Relaxed point defects in CuMg2GaS4 (I-42m)

Each is one defect in a periodic cell, named by the atoms that it adds and removes. Nearby atoms may have rearranged, and its site needn't be the most stable one. Unless it was free, the lattice is the bulk crystal's, which may come from another functional.

Mg in place of one S atom (Cu6Ga6Mg13S23, charge -2), loosely relaxed in r2SCAN:
48
Lattice="2.7468 -8.2403 -5.4599 2.7468 8.2403 -5.4599 8.2403 -2.7468 5.4599" pbc="T T T"
S 6.418 -0.215 -8.971
Mg 5.654 -2.47 -8.389
S 4.381 3.732 -6.974
S 9.442 -1.291 -6.898
S 6.817 -4.024 -6.797
S 3.93 -1.671 -6.798
Ga 5.56 -0.25 -5.817
Mg 5.935 2.322 -5.65
Ga 10.761 0.012 -5.584
Ga 5.551 -5.453 -5.514
Cu 8.231 -2.716 -5.473
Cu 2.856 2.749 -5.504
Ga 5.136 5.569 -5.104
S 12.025 -1.408 -4.427
S 9.673 -4.158 -4.312
S 6.869 -6.797 -4.214
S 4.114 -4.249 -4.214
S 9.563 1.341 -4.176
S 6.763 -1.545 -4.102
S 7.01 3.975 -4.129
S 4.169 1.466 -4.028
Mg 2.861 -6.034 -3.155
Mg 8.271 -5.44 -2.814
Mg 8.189 -0.136 -2.769
Mg 11.005 -2.842 -2.744
Mg 2.866 -0.032 -2.663
Mg 11.129 2.526 -2.723
Mg 5.378 -2.878 -2.594
Mg 5.558 2.79 -2.553
Mg 5.421 -7.466 -2.169
S 9.487 -6.932 -1.328
S 9.675 -1.407 -1.273
S 1.438 1.429 -1.334
S 9.731 4.028 -1.331
S 7.057 -4.042 -1.247
S 6.95 1.315 -1.228
S 4.048 -1.47 -1.145
Cu 5.674 -5.599 -0.304
Cu 5.475 -0.048 0.013
Ga 8.333 2.718 -0.047
Cu 10.867 -5.665 0.05
Ga 8.363 -2.728 0.062
S 9.734 1.446 1.217
S 6.964 -1.384 1.316
S 9.653 -4.14 1.356
Mg 8.323 0.097 2.706
Mg 5.523 -2.746 2.752
Cu 8.197 -2.63 5.335

Mg in place of one S atom (Cu6Ga6Mg13S23, charge +1, atomic moments summing to 0.4 μB), relaxed in r2SCAN:
48
Lattice="2.7468 -8.2403 -5.4599 2.7468 8.2403 -5.4599 8.2403 -2.7468 5.4599" pbc="T T T"
Mg 5.493 -2.828 -8.21
Mg 7.896 0.299 -7.871
S 4.045 -1.561 -6.751
S 9.438 -1.339 -6.775
S 6.867 -4.201 -6.732
S 4.233 4.168 -6.748
Mg 5.992 2.417 -6.02
Ga 5.782 -0.284 -5.851
Ga 5.56 -5.576 -5.456
Ga 10.84 -0.127 -5.518
Cu 2.748 -2.833 -5.369
Cu 8.248 -2.838 -5.425
Cu 2.828 2.696 -5.447
S 4.365 1.319 -4.344
S 4.268 -4.168 -4.171
S 9.623 -4.218 -4.162
S 6.883 -1.459 -4.158
S 12.261 -1.413 -4.223
S 6.82 4.153 -4.225
S 6.761 -6.922 -4.053
S 9.662 1.322 -4.126
S 4.114 6.921 -4.103
Mg 2.1 -4.787 -3.574
Mg 2.872 0.064 -2.82
Mg 8.243 -5.559 -2.692
Mg 5.532 -2.763 -2.659
Mg 10.98 -2.84 -2.696
Mg 8.221 -0.072 -2.705
Mg 5.522 2.697 -2.679
Mg 10.889 2.865 -2.661
Mg 8.182 5.558 -2.707
S 9.66 -1.402 -1.252
S 4.154 -1.322 -1.261
S 1.453 1.346 -1.288
S 9.562 -6.983 -1.182
S 7.003 -4.06 -1.237
S 6.894 1.339 -1.231
S 9.508 4.146 -1.22
Ga 8.323 -2.719 0.049
Ga 2.76 -2.534 0.041
Cu 0.024 0.006 -0.015
Ga 8.232 2.695 0.038
Cu 5.753 -5.373 0.107
Cu 5.493 0.024 0.11
S 9.628 1.322 1.234
S 9.64 -4.129 1.34
S 6.917 -1.411 1.318
Mg 8.276 -0.012 2.769

Mg in place of one S atom (Cu6Ga6Mg13S23, charge +3, atomic moments summing to 0.7 μB), loosely relaxed in r2SCAN:
48
Lattice="2.7468 -8.2403 -5.4599 2.7468 8.2403 -5.4599 8.2403 -2.7468 5.4599" pbc="T T T"
Mg 5.448 -2.768 -8.371
S 4.066 -1.432 -6.963
S 9.543 -1.332 -6.899
S 4.129 4.031 -6.83
S 6.737 -3.932 -6.707
Ga 5.498 -5.43 -5.527
Cu 8.263 -2.671 -5.508
Cu 2.785 -2.716 -5.399
Cu 2.798 2.758 -5.435
Ga 4.58 -0.934 -4.832
S 12.254 -1.398 -4.374
S 4.1 6.787 -4.385
S 6.971 -6.713 -4.335
S 9.609 -4.131 -4.339
S 6.949 -1.211 -4.252
Mg 6.807 1.299 -4.333
S 6.784 4.015 -4.261
S 4.277 -4.083 -4.157
S 9.533 1.27 -4.247
S 4.282 1.418 -4.232
Mg 5.852 -8.506 -3.347
Mg 2.44 -5.193 -3.247
Mg 10.955 -2.774 -2.864
Mg 8.338 -5.455 -2.769
Mg 5.612 -2.655 -2.68
Mg 2.792 0.054 -2.688
Mg 10.94 2.725 -2.746
Mg 8.432 -0.199 -2.524
Mg 5.308 2.918 -2.537
S 6.913 1.404 -1.499
S 9.582 4.11 -1.356
S 7.017 -4.038 -1.302
S 1.413 1.462 -1.306
S 9.604 -6.851 -1.247
S 9.778 -1.512 -1.17
S 4.128 -1.395 -1.248
Ga 8.184 -8.27 -0.195
Ga 2.716 -2.809 -0.172
Cu 5.567 0.041 -0.105
Ga 8.241 2.763 -0.102
Ga 8.312 -2.733 0.069
Cu 5.905 -5.106 0.302
S 9.537 1.358 1.142
S 6.884 -1.37 1.224
S 9.609 -4.103 1.348
Mg 5.502 -2.774 2.65
Mg 8.222 0.038 2.698
Cu 8.245 -2.724 5.296

Mg in place of one S atom (Cu6Ga6Mg13S23, charge -1, atomic moments summing to 0.5 μB), relaxed in r2SCAN:
48
Lattice="2.7468 -8.2403 -5.4599 2.7468 8.2403 -5.4599 8.2403 -2.7468 5.4599" pbc="T T T"
S 6.365 -0.175 -8.981
Mg 5.666 -2.453 -8.347
S 4.347 3.703 -7.006
S 9.432 -1.284 -6.927
S 6.835 -4.052 -6.798
S 4.046 -1.555 -6.694
Ga 5.698 -0.205 -5.689
Mg 5.89 2.408 -5.657
Ga 10.783 0.015 -5.635
Ga 5.549 -5.458 -5.51
Cu 8.27 -2.751 -5.503
Cu 2.84 2.699 -5.493
Ga 5.103 5.636 -5.132
S 11.975 -1.456 -4.494
S 9.711 -4.164 -4.298
S 6.844 -6.799 -4.178
S 4.118 -4.254 -4.2
S 9.556 1.293 -4.195
S 6.82 -1.566 -4.101
S 4.209 1.385 -4.079
S 6.969 3.98 -4.122
Mg 2.76 -6.015 -3.263
Mg 8.292 -5.435 -2.835
Mg 11.035 -2.847 -2.718
Mg 8.204 -0.15 -2.729
Mg 2.82 -0.038 -2.688
Mg 11.11 2.522 -2.749
Mg 8.274 5.486 -2.699
Mg 5.348 -2.822 -2.621
Mg 5.553 2.729 -2.545
Mg 5.396 -7.529 -2.204
S 9.518 -6.902 -1.335
S 6.998 -4.057 -1.296
S 9.654 -1.45 -1.252
S 1.44 1.44 -1.346
S 9.732 4.006 -1.346
S 4.024 -1.443 -1.156
S 6.961 1.301 -1.203
Cu 5.735 -5.465 -0.065
Cu 10.92 -5.62 0.03
Cu 5.455 -0.042 0.024
Ga 8.36 2.7 -0.031
Ga 8.313 -2.759 0.059
S 9.765 1.443 1.247
S 9.623 -4.157 1.33
S 6.939 -1.4 1.305
Mg 8.314 0.084 2.683
Cu 8.206 -2.636 5.294

Mg in place of one Cu atom (Cu5Ga6Mg13S24, charge +1), loosely relaxed in r2SCAN:
48
Lattice="2.7468 -8.2403 -5.4599 2.7468 8.2403 -5.4599 8.2403 -2.7468 5.4599" pbc="T T T"
Mg 5.48 -2.787 -8.14
S 6.872 -4.146 -6.709
S 4.142 -1.355 -6.729
S 9.656 -1.377 -6.718
S 6.845 1.342 -6.743
S 4.121 4.155 -6.727
Cu 8.246 -2.739 -5.452
Ga 5.5 -0.003 -5.462
Mg 2.747 8.235 -5.462
Ga 5.531 -5.462 -5.421
S 6.852 -6.855 -4.186
S 4.136 -4.138 -4.191
S 9.637 -4.14 -4.189
S 6.845 -1.356 -4.197
S 9.605 1.348 -4.208
S 4.148 1.361 -4.212
S 6.846 4.109 -4.212
S 12.296 -1.311 -4.128
S 4.189 6.797 -4.129
Mg 2.786 -0.018 -2.781
Mg 5.538 -8.231 -2.686
Mg 2.765 -5.458 -2.688
Mg 8.242 -5.49 -2.724
Mg 10.944 -2.762 -2.679
Mg 5.499 -2.741 -2.73
Mg 8.231 -0.012 -2.733
Mg 5.491 2.735 -2.733
S 9.596 -6.892 -1.261
S 6.885 -4.101 -1.274
S 4.093 -1.395 -1.265
S 9.577 -1.383 -1.251
S 1.447 1.44 -1.325
S 6.872 1.375 -1.27
S 9.539 4.045 -1.328
Ga 8.209 -8.212 -0.016
Cu 5.493 -5.499 -0.036
Cu 10.988 -5.487 -0.009
Ga 2.776 -2.785 -0.024
Ga 8.227 -2.746 -0.003
Cu 5.489 -0.009 -0.002
Cu 10.987 -0.001 -0.011
Ga 8.194 2.707 0.019
S 9.589 -4.098 1.262
S 6.881 -1.394 1.274
S 9.606 1.406 1.255
Mg 8.246 -5.526 2.674
Mg 5.458 -2.744 2.677
Mg 8.224 0.034 2.689

Ga in place of one S atom (Cu6Ga7Mg12S23, charge +1), relaxed in r2SCAN:
48
Lattice="2.7468 -8.2403 -5.4599 2.7468 8.2403 -5.4599 8.2403 -2.7468 5.4599" pbc="T T T"
Mg 5.46 -2.701 -8.164
S 6.874 -4.1 -6.792
S 9.518 -1.329 -6.801
S 4.187 4.005 -6.758
S 4.12 -1.329 -6.69
Ga 6.982 1.503 -6.375
Ga 5.519 -5.442 -5.553
Cu 8.22 -2.76 -5.454
Ga 5.474 5.437 -5.497
Cu 2.755 2.757 -5.398
Ga 5.425 0.006 -5.283
S 6.946 -6.751 -4.32
S 4.198 -4.063 -4.288
S 9.666 -4.1 -4.228
S 12.283 -1.377 -4.242
S 9.553 1.283 -4.243
S 6.824 4.015 -4.248
S 4.134 6.82 -4.227
S 6.829 -1.462 -4.121
S 3.964 1.306 -4.036
Mg 5.649 -8.225 -3.026
Mg 2.711 -5.371 -3.034
Mg 8.297 -5.459 -2.777
Mg 5.479 -2.782 -2.679
Mg 10.98 -2.748 -2.692
Mg 8.193 -0.097 -2.704
Mg 5.435 2.658 -2.713
Mg 10.953 2.661 -2.728
Mg 8.206 5.449 -2.741
Mg 2.646 -0.076 -2.615
S 9.565 -6.891 -1.285
S 7.022 -4.028 -1.298
S 6.912 1.377 -1.284
S 9.591 4.07 -1.299
S 4.096 -1.437 -1.222
S 9.635 -1.36 -1.227
S 1.347 1.416 -1.23
Ga 8.2 -8.271 -0.094
Cu 10.943 -5.479 -0.036
Ga 8.312 -2.702 0.049
Cu 5.544 -0.027 -0.031
Ga 8.242 2.739 0
Cu 10.961 5.47 -0.022
Cu 5.793 -5.249 0.121
S 9.562 -4.156 1.308
S 6.878 -1.415 1.295
S 9.597 1.417 1.279
Mg 8.242 0.01 2.72

Ga in place of one S atom (Cu6Ga7Mg12S23, charge +3), loosely relaxed in r2SCAN:
48
Lattice="2.7468 -8.2403 -5.4599 2.7468 8.2403 -5.4599 8.2403 -2.7468 5.4599" pbc="T T T"
Mg 5.498 -2.799 -8.228
S 6.861 -4.118 -6.754
S 4.076 -1.414 -6.789
S 9.518 -1.369 -6.771
S 4.24 4.036 -6.747
Ga 6.233 2.232 -6.037
Ga 10.911 -0.043 -5.556
Ga 5.538 -5.459 -5.486
Cu 8.254 -2.823 -5.465
Cu 2.74 -2.762 -5.388
Ga 5.184 -0.399 -5.186
S 12.265 -1.401 -4.284
S 4.069 6.844 -4.258
S 6.893 -6.759 -4.183
S 9.641 -4.145 -4.187
S 4.298 -4.031 -4.192
S 6.899 -1.378 -4.201
S 9.619 1.306 -4.178
S 4.158 1.353 -4.199
S 6.758 4.098 -4.214
Mg 2.363 -5.019 -3.404
Mg 5.682 -8.399 -3.039
Mg 8.302 -5.472 -2.688
Mg 10.938 -2.717 -2.744
Mg 8.23 -0.002 -2.661
Mg 10.934 2.749 -2.696
Mg 8.249 5.469 -2.679
Mg 5.57 -2.713 -2.618
Mg 2.69 0.022 -2.647
Mg 5.497 2.696 -2.599
S 9.595 -6.898 -1.212
S 6.96 -4.076 -1.224
S 9.596 -1.406 -1.241
S 4.126 -1.344 -1.238
S 1.392 1.448 -1.228
S 6.887 1.354 -1.211
S 9.57 4.063 -1.248
Ga 2.728 -2.66 -0.055
Cu 10.972 -0.016 -0.033
Ga 8.239 2.715 0.045
Ga 8.284 -2.724 0.083
Cu 5.504 0.007 0.088
Cu 5.782 -5.238 0.293
S 9.615 -4.125 1.342
S 6.871 -1.423 1.323
S 9.608 1.349 1.261
Mg 8.229 0.008 2.742
Cu 8.217 -2.729 5.362

Ga in place of one S atom (Cu6Ga7Mg12S23, charge -1), relaxed in r2SCAN:
48
Lattice="2.7468 -8.2403 -5.4599 2.7468 8.2403 -5.4599 8.2403 -2.7468 5.4599" pbc="T T T"
Mg 5.462 -2.689 -8.198
S 6.871 -4.096 -6.812
S 9.381 -1.15 -6.814
S 4.382 3.884 -6.781
S 4.05 -1.406 -6.726
Ga 7.053 1.531 -6.486
Ga 5.527 -5.415 -5.537
Cu 8.211 -2.706 -5.472
Ga 5.489 0.02 -5.463
Ga 10.847 0.054 -5.514
Ga 5.559 5.371 -5.471
Cu 2.81 2.753 -5.448
S 6.907 -6.786 -4.323
S 4.144 -4.108 -4.275
S 12.183 -1.413 -4.349
S 4.098 6.742 -4.345
S 9.612 -4.123 -4.234
S 6.798 -1.466 -4.099
S 4.044 1.315 -4.081
S 9.7 1.351 -4.034
S 6.906 4.207 -4.048
Mg 5.272 -8.054 -3.082
Mg 2.898 -5.788 -3.071
Mg 5.492 2.705 -2.764
Mg 8.203 -5.456 -2.748
Mg 5.485 -2.857 -2.664
Mg 10.968 -2.76 -2.717
Mg 8.211 -0.077 -2.737
Mg 2.733 -0.041 -2.641
Mg 11.122 2.636 -2.589
Mg 8.189 5.64 -2.612
S 9.522 -6.884 -1.3
S 1.375 1.43 -1.265
S 6.903 1.376 -1.292
S 9.577 4.073 -1.321
S 6.967 -4.083 -1.17
S 4.125 -1.449 -1.237
S 9.624 -1.381 -1.227
Cu 10.903 -5.505 -0.036
Cu 5.548 -0.036 -0.033
Ga 8.228 2.75 -0.02
Ga 8.302 -2.732 0.074
Cu 5.652 -5.376 0.243
S 9.613 1.413 1.23
S 6.907 -1.372 1.321
S 9.602 -4.14 1.355
Mg 8.256 0.06 2.725
Cu 8.211 -2.752 5.404

Ga in place of one S atom (Cu6Ga7Mg12S23, charge -3), loosely relaxed in r2SCAN:
48
Lattice="2.7468 -8.2403 -5.4599 2.7468 8.2403 -5.4599 8.2403 -2.7468 5.4599" pbc="T T T"
Cu 5.463 0.028 -10.854
Mg 8.242 -0.018 -8.201
Mg 5.425 2.714 -8.178
Mg 5.471 -2.638 -8.115
Ga 7.234 1.743 -6.82
S 6.791 -4.141 -6.714
S 9.602 -1.485 -6.73
S 4.071 -1.319 -6.716
S 4.044 4.184 -6.731
Ga 5.766 0.271 -5.741
Ga 10.835 -0.021 -5.485
Ga 5.446 5.444 -5.453
Ga 5.423 -5.499 -5.449
Cu 8.168 -2.769 -5.373
Cu 2.775 2.797 -5.36
Cu 8.34 2.901 -5.117
S 6.883 -6.882 -4.338
S 4.032 -4.114 -4.295
S 12.252 -1.323 -4.233
S 4.131 6.841 -4.205
S 9.576 -4.175 -4.117
S 6.782 -1.489 -4.06
S 9.642 1.336 -4.06
S 4.067 1.376 -4.106
S 6.805 4.223 -4.051
Mg 8.168 -0.077 -2.761
Mg 8.06 -5.532 -2.699
Mg 5.429 -2.909 -2.69
Mg 10.994 -2.731 -2.71
Mg 2.763 0.002 -2.711
Mg 5.425 2.737 -2.725
Mg 10.947 2.799 -2.701
S 9.472 -6.897 -1.288
S 4.084 -1.456 -1.269
S 9.655 -1.293 -1.256
S 1.33 1.374 -1.276
S 6.915 1.419 -1.294
S 9.568 4.113 -1.207
S 6.908 -4.083 -1.122
Cu 10.907 -5.465 -0.118
Cu 5.533 -0.037 -0.097
Ga 8.321 -2.682 -0.033
Ga 8.196 2.759 0.054
S 9.578 -4.083 1.305
S 6.913 -1.359 1.278
S 9.579 1.449 1.325
Mg 5.544 -2.73 2.749
Mg 8.217 0.053 2.762

Ga in place of one S atom (Cu6Ga7Mg12S23, charge +2, atomic moments summing to 0.6 μB), loosely relaxed in r2SCAN:
48
Lattice="2.7468 -8.2403 -5.4599 2.7468 8.2403 -5.4599 8.2403 -2.7468 5.4599" pbc="T T T"
Mg 5.452 -2.767 -8.158
S 9.519 -1.362 -6.764
S 6.868 -4.116 -6.745
S 4.09 -1.36 -6.719
S 4.206 3.989 -6.726
Ga 6.645 2.034 -6.338
Ga 5.537 -5.474 -5.509
Ga 10.911 -0.031 -5.546
Cu 2.733 -2.753 -5.406
Cu 8.203 -2.764 -5.417
Ga 5.361 -0.041 -5.364
S 12.253 -1.393 -4.26
S 6.887 -6.772 -4.187
S 9.621 -4.117 -4.182
S 4.287 -4.041 -4.232
S 6.853 -1.328 -4.192
S 9.599 1.321 -4.193
S 6.787 4.063 -4.186
S 4.066 6.787 -4.245
S 4.037 1.347 -4.093
Mg 2.401 -5.045 -3.338
Mg 5.681 -8.432 -3.062
Mg 8.287 -5.465 -2.699
Mg 5.533 -2.673 -2.676
Mg 10.948 -2.739 -2.699
Mg 8.212 -0.024 -2.676
Mg 10.935 2.716 -2.658
Mg 8.23 5.452 -2.682
Mg 2.688 -0.033 -2.643
Mg 5.45 2.669 -2.648
S 6.977 -4.013 -1.268
S 9.581 -6.895 -1.227
S 4.096 -1.395 -1.205
S 9.601 -1.38 -1.222
S 1.377 1.412 -1.216
S 6.875 1.358 -1.219
S 9.558 4.059 -1.235
Ga 2.727 -2.762 -0.034
Ga 8.292 -2.708 0.085
Cu 5.503 -0.012 0.067
Cu 10.954 -0.01 0.058
Ga 8.202 2.724 0.055
Cu 5.799 -5.199 0.232
S 9.575 -4.15 1.345
S 6.868 -1.422 1.336
S 9.575 1.385 1.294
Mg 8.233 -0.004 2.757
Cu 8.207 -2.747 5.409

Ga in place of one S atom (Cu6Ga7Mg12S23, charge -2, atomic moments summing to 0.5 μB), relaxed in r2SCAN:
48
Lattice="2.7468 -8.2403 -5.4599 2.7468 8.2403 -5.4599 8.2403 -2.7468 5.4599" pbc="T T T"
Mg 5.476 -2.673 -8.166
S 6.845 -4.13 -6.775
S 9.529 -1.341 -6.797
S 4.196 4.059 -6.773
S 4.064 -1.391 -6.716
Ga 7.09 1.587 -6.644
Ga 5.607 0.101 -5.557
Ga 5.491 -5.464 -5.5
Ga 10.855 -0.012 -5.503
Ga 5.505 5.402 -5.474
Cu 8.209 -2.74 -5.448
Cu 2.8 2.764 -5.425
S 6.9 -6.835 -4.313
S 4.105 -4.122 -4.282
S 12.242 -1.385 -4.297
S 4.121 6.788 -4.282
S 9.618 -4.147 -4.193
S 6.802 -1.495 -4.093
S 4.055 1.333 -4.103
S 9.681 1.331 -4.071
S 6.867 4.203 -4.077
Mg 5.386 -8.158 -2.903
Mg 2.796 -5.654 -2.893
Mg 8.201 -0.082 -2.77
Mg 5.474 2.712 -2.769
Mg 8.172 -5.488 -2.737
Mg 5.468 -2.885 -2.679
Mg 11.008 -2.757 -2.718
Mg 2.751 -0.029 -2.68
Mg 11.032 2.719 -2.668
S 9.504 -6.908 -1.296
S 4.114 -1.453 -1.258
S 9.647 -1.351 -1.26
S 1.364 1.4 -1.278
S 6.916 1.387 -1.307
S 9.581 4.085 -1.278
S 6.957 -4.089 -1.167
Cu 10.902 -5.504 -0.068
Cu 5.544 -0.036 -0.064
Ga 8.322 -2.711 0.009
Ga 8.225 2.745 0
Cu 5.633 -5.374 0.238
S 9.6 -4.115 1.315
S 6.925 -1.368 1.284
S 9.607 1.423 1.263
Mg 8.248 0.052 2.735
Mg 5.512 -2.681 2.773
Cu 8.228 -2.745 5.446

Ga in place of one Cu atom (Cu5Ga7Mg12S24, charge +2), loosely relaxed in r2SCAN:
48
Lattice="2.7468 -8.2403 -5.4599 2.7468 8.2403 -5.4599 8.2403 -2.7468 5.4599" pbc="T T T"
Mg 5.447 -2.773 -8.123
Mg 5.529 2.76 -8.134
S 6.831 -4.168 -6.722
S 9.625 -1.397 -6.731
S 4.14 -1.35 -6.706
S 6.845 1.351 -6.701
S 4.12 4.144 -6.728
Cu 8.208 -2.759 -5.459
Cu 2.753 2.732 -5.47
Ga 5.531 -5.46 -5.375
Ga 5.493 -0.001 -5.43
S 6.856 -6.869 -4.189
S 4.116 -4.146 -4.185
S 9.629 -4.13 -4.192
S 6.841 -1.365 -4.189
S 12.373 -1.4 -4.208
S 9.639 1.328 -4.2
S 4.133 1.364 -4.186
S 6.822 4.15 -4.195
S 4.1 6.881 -4.189
Mg 2.773 -0.046 -2.79
Mg 5.518 -8.197 -2.671
Mg 8.236 -5.488 -2.722
Mg 10.951 -2.791 -2.672
Mg 5.499 -2.749 -2.727
Mg 8.239 -0.025 -2.737
Mg 5.49 2.736 -2.727
S 9.605 -6.898 -1.272
S 6.88 -4.108 -1.269
S 4.105 -1.372 -1.266
S 9.599 -1.385 -1.266
S 1.365 1.359 -1.258
S 6.921 1.412 -1.279
S 9.623 4.125 -1.271
Ga 8.194 -8.213 -0.076
Ga 2.784 -2.771 -0.069
Cu 5.497 -5.486 -0.007
Cu 10.986 -5.493 -0.012
Ga 8.235 -2.747 -0.024
Cu 5.518 0.021 -0.024
Ga 8.203 2.711 0.071
S 9.591 -4.101 1.242
S 6.891 -1.383 1.242
S 9.624 1.394 1.264
Mg 8.282 -5.524 2.661
Mg 5.475 -2.704 2.658
Mg 8.208 0.023 2.675
Ga 8.241 -2.755 5.445

Ga in place of one Mg atom (Cu6Ga7Mg11S24, charge -1), relaxed in r2SCAN:
48
Lattice="2.7468 -8.2403 -5.4599 2.7468 8.2403 -5.4599 8.2403 -2.7468 5.4599" pbc="T T T"
Mg 5.493 -2.719 -8.181
S 9.556 -1.283 -6.771
S 4.249 4.031 -6.787
S 6.875 -4.102 -6.74
S 4.159 -1.303 -6.722
S 6.843 1.352 -6.521
Cu 2.745 -8.202 -5.455
Ga 5.518 -5.438 -5.465
Ga 10.889 0.068 -5.481
Cu 2.803 2.803 -5.494
Ga 5.439 5.408 -5.486
Cu 8.241 -2.699 -5.447
Ga 5.495 0.011 -5.352
Cu 8.219 2.78 -5.373
S 4.089 -4.066 -4.27
S 6.889 -6.815 -4.212
S 9.649 -4.096 -4.179
S 12.185 -1.312 -4.241
S 4.135 6.801 -4.214
S 6.817 -1.411 -4.104
S 4.09 1.348 -4.117
S 9.61 1.384 -4.133
S 6.841 4.177 -4.129
Ga 3.47 -6.364 -3.545
Mg 5.389 -8.144 -2.762
Mg 8.23 -5.444 -2.745
Mg 5.408 -2.797 -2.678
Mg 10.981 -2.694 -2.68
Mg 2.718 -0.028 -2.694
Mg 8.227 -0.013 -2.709
Mg 5.495 2.746 -2.727
Mg 8.219 5.525 -2.682
Mg 11.057 2.664 -2.646
S 9.549 -6.855 -1.284
S 1.395 1.445 -1.299
S 6.898 1.414 -1.252
S 9.609 4.1 -1.273
S 6.863 -4.109 -1.236
S 4.073 -1.4 -1.234
S 9.569 -1.382 -1.212
Cu 10.952 -5.417 -0.051
Ga 8.208 -2.746 0.038
Cu 5.499 0.007 -0.011
Ga 8.255 2.777 0.017
S 9.559 -4.108 1.293
S 6.862 -1.379 1.297
S 9.596 1.414 1.278
Mg 8.219 0.039 2.725

Ga in place of one Mg atom (Cu12Ga13Mg23S48, charge +1), relaxed in r2SCAN:
96
Lattice="-8.2403 -8.2403 -5.4599 8.2403 -8.2403 -5.4599 5.4935 -5.4935 10.9197" pbc="T T T"
S -1.322 -15.031 -9.579
Ga -0.004 -13.734 -8.185
S 1.288 -15.06 -6.795
S -1.3 -12.414 -6.793
S 4.152 -12.337 -6.734
Cu 2.744 -13.726 -5.491
Ga 0.05 -10.994 -5.456
Ga 5.5 -10.991 -5.445
Cu 8.246 -8.248 -5.428
S 1.353 -17.802 -4.219
S -1.368 -15.11 -4.187
S 4.121 -15.12 -4.218
S -4.122 -12.354 -4.207
S 1.367 -12.357 -4.191
S 6.836 -12.362 -4.183
S -1.358 -9.674 -4.221
S 4.15 -9.622 -4.188
S -4.132 -6.859 -4.182
S 1.343 -6.853 -4.201
Mg 2.743 -16.464 -2.735
Mg 5.478 -13.753 -2.722
Mg -0.004 -13.73 -2.71
Mg -2.757 -10.996 -2.724
Mg 2.756 -10.981 -2.724
Mg 8.236 -11.013 -2.728
Mg -0.006 -8.26 -2.748
Mg -5.498 -8.248 -2.749
Mg 5.485 -8.242 -2.705
Mg -2.73 -5.49 -2.732
Mg 2.72 -5.502 -2.73
S 4.112 -17.861 -1.27
S 1.393 -15.087 -1.259
S -1.403 -12.378 -1.258
S 4.102 -12.381 -1.265
S -4.117 -9.588 -1.275
S 1.391 -9.597 -1.273
S 6.875 -9.608 -1.273
S -1.39 -6.898 -1.282
S 4.081 -6.892 -1.274
S 1.383 -4.101 -1.265
S 6.869 -15.104 -1.239
Ga 2.75 -19.175 0.002
Cu 5.475 -16.479 0.034
Ga 2.74 -13.722 0.005
Ga 8.232 -13.734 0.009
Cu -0.002 -10.982 0.002
Cu 5.479 -10.99 0.019
Ga -2.75 -8.238 -0.011
Ga 2.732 -8.245 0.011
Ga 8.18 -8.244 0.009
Cu -0.002 -5.503 -0.001
Cu 5.487 -5.505 -0.029
Ga 2.752 -2.763 -0.004
S 6.808 -17.939 1.339
S 4.094 -15.074 1.283
S 9.573 -15.1 1.281
S 1.384 -12.376 1.277
S 6.894 -12.371 1.281
S -1.407 -9.592 1.267
S 4.085 -9.596 1.283
S 1.382 -6.892 1.279
S 1.395 -1.417 1.278
Mg 2.74 -16.478 2.711
Mg 0.005 -13.745 2.73
Mg 5.484 -13.71 2.734
Mg 10.984 -13.745 2.732
Mg -2.753 -10.996 2.716
Mg 8.264 -10.981 2.73
Mg -0.02 -8.24 2.737
Mg 5.483 -8.245 2.738
Mg 2.755 -5.503 2.724
Mg 8.233 -16.48 2.755
Mg 2.72 -10.974 2.751
S 1.363 -15.14 4.195
S 6.846 -15.114 4.192
S -1.375 -12.36 4.196
S 4.131 -12.324 4.196
S 9.668 -12.329 4.217
S 1.307 -9.634 4.231
S 6.852 -9.64 4.185
S 4.131 -6.856 4.197
S 1.353 -4.16 4.188
Cu 2.736 -2.752 5.45
Cu 2.761 -13.739 5.454
Cu 8.25 -13.724 5.462
Ga -0.008 -11.046 5.46
Ga 5.489 -10.978 5.462
Cu 2.737 -8.241 5.472
Cu 8.226 -8.236 5.455
Ga 5.483 -5.499 5.462
S 4.144 -9.622 6.735
S 9.62 -9.63 6.736
S 6.841 -6.845 6.735
S 4.124 -4.144 6.726
Mg 5.488 -8.228 8.204
S 4.101 -6.87 9.679
